Relaxed surfaces of Pt2BiSb (Pbcm)

Miller indices refer to the conventional cell with roughly a = 8.5 Å, b = 7.4 Å, c = 5.5 Å. A slab's termination, or an adsorbate's site, needn't be the most stable one. Unless it was free, the lattice is the bulk crystal's, which may come from another functional.

A (100) slab (4 Bi, 8 Pt and 4 Sb atoms), relaxed in RPBE:
16
Lattice="5.6042 0 0 0 7.5102 0 0 0 21.0726" pbc="T T F"
Bi 1.401 4.306 7.258
Bi 4.203 6.959 7.258
Pt 0 1.878 7.71
Pt 2.802 1.878 7.71
Sb 1.401 0.525 9.519
Sb 4.203 3.23 9.519
Pt 0 5.633 9.491
Pt 2.802 5.633 9.491
Pt 0 1.878 11.582
Pt 2.802 1.878 11.582
Sb 1.401 4.28 11.553
Sb 4.203 6.986 11.553
Pt 0 5.633 13.363
Pt 2.802 5.633 13.363
Bi 1.401 0.551 13.815
Bi 4.203 3.204 13.815

A (100) slab with H added as an adsorbate (4 Bi, 1 H, 8 Pt and 4 Sb atoms), relaxed in RPBE with the first 8 atoms held:
17
Lattice="5.6042 0 0 0 7.5102 0 0 0 21.0726" pbc="T T F"
Bi 1.401 4.306 6.008
Bi 4.203 6.959 6.008
Pt 0 1.878 6.46
Pt 2.802 1.878 6.46
Pt 0 5.633 8.241
Pt 2.802 5.633 8.241
Sb 1.401 0.525 8.269
Sb 4.203 3.23 8.269
Pt 0.002 1.895 10.33
Pt 2.8 1.895 10.33
Sb 4.203 6.987 10.266
Sb 1.401 4.328 10.375
Pt 0.016 5.776 12.253
Pt 2.786 5.776 12.253
Bi 4.203 3.235 12.529
Bi 1.401 0.738 12.66
H 4.203 6.342 13.16

A (100) slab with H added as an adsorbate (4 Bi, 1 H, 8 Pt and 4 Sb atoms), relaxed in RPBE with the first 8 atoms held:
17
Lattice="5.6042 0 0 0 7.5102 0 0 0 21.0726" pbc="T T F"
Bi 1.401 4.306 6.008
Bi 4.203 6.959 6.008
Pt 0 1.878 6.46
Pt 2.802 1.878 6.46
Pt 0 5.633 8.241
Pt 2.802 5.633 8.241
Sb 1.401 0.525 8.269
Sb 4.203 3.23 8.269
Pt 2.802 1.878 10.307
Sb 1.412 4.325 10.34
Sb 4.192 6.941 10.34
Pt 0 1.878 10.362
Pt 2.802 5.633 12.21
Pt 0 5.633 12.304
Bi 1.413 0.594 12.595
Bi 4.191 3.161 12.595
H 0 5.633 13.907
